Relaxed point defects in Ta4BTe8 (Pbam)

Each is one defect in a periodic cell, named by the atoms that it adds and removes. Nearby atoms may have rearranged, and its site needn't be the most stable one. Unless it was free, the lattice is the bulk crystal's, which may come from another functional.

One interstitial F atom (B6FTa24Te48), relaxed in r2SCAN+rVV10 with the lattice free:
79
Lattice="-0.0009 -0.0027 10.8019 11.2528 -0.0092 10.8008 -0.0116 16.8796 21.5996" pbc="T T T"
Ta 1.771 1.263 3.608
Te 0.977 3.21 5.398
Ta 1.785 1.255 7.182
Te 7.782 0.137 9.014
Te 1.041 3.207 9.002
Ta 1.809 1.264 10.821
Te 3.315 5.522 10.814
Te 4.267 2.898 10.99
Te 7.779 0.141 12.591
Ta 10.393 1.198 12.621
Te 0.988 3.222 12.613
Te 4.228 2.911 14.405
Te 8.912 2.894 14.416
Te 3.288 5.556 14.407
Te 7.759 0.067 16.205
Ta 10.376 1.172 16.197
Te 6.617 5.234 16.206
Ta 4.76 7.252 16.211
Te 2.148 8.358 16.199
Te 4.244 2.905 17.829
Te 8.912 2.877 18
Te 3.291 5.532 17.989
Te 9.862 5.508 18.005
Ta 7.415 7.17 18.008
B 5.605 8.445 18.012
Ta 3.792 9.701 18.018
Te 1.33 11.349 18.169
Ta 10.405 1.192 19.797
Te 6.609 5.199 19.79
Ta 4.768 7.227 19.793
Te 2.155 8.308 19.81
Te 9.077 8.509 19.8
Ta 6.476 9.621 19.823
Te 4.605 11.637 19.821
Te 9.887 5.513 21.465
B 11.241 0.008 21.609
Te 8.938 2.895 21.595
Ta 7.43 7.139 21.59
B 5.628 8.413 21.599
Ta 3.81 9.681 21.601
Te 1.357 11.357 21.601
Te 2.311 14.001 21.603
Te 6.652 5.216 23.415
Ta 4.777 7.235 23.402
Te 2.158 8.314 23.393
Te 9.082 8.485 23.398
Ta 6.482 9.62 23.372
Te 4.608 11.633 23.38
Ta 0.816 15.692 23.4
Te 6.93 13.963 24.95
Te 1.33 11.341 25.032
Ta 7.426 7.179 25.213
B 5.612 8.444 25.199
Ta 3.797 9.702 25.189
Te 7.904 11.342 25.183
Te 2.268 13.968 25.19
Te 9.874 5.511 25.335
Te 9.056 8.563 27.018
Ta 6.439 9.643 27.015
Te 4.563 11.655 27.004
Ta 0.792 15.67 26.997
Te 3.408 16.747 26.989
Te 7.906 11.346 28.827
Te 2.269 13.972 28.815
Te 6.931 13.97 29.038
Te 10.203 13.675 30.627
Ta 0.821 15.693 30.611
Te 3.431 16.804 30.595
Te 7.996 11.279 32.403
Te 6.874 13.981 32.406
Ta 9.402 15.644 32.402
F 5.578 15.661 32.43
Te 10.2 13.672 34.179
Te 3.426 16.775 34.227
Ta 9.391 15.611 35.98
B 11.206 16.858 36.001
Te 10.154 13.655 37.803
Ta 9.397 15.61 39.626
B 11.216 16.861 39.603
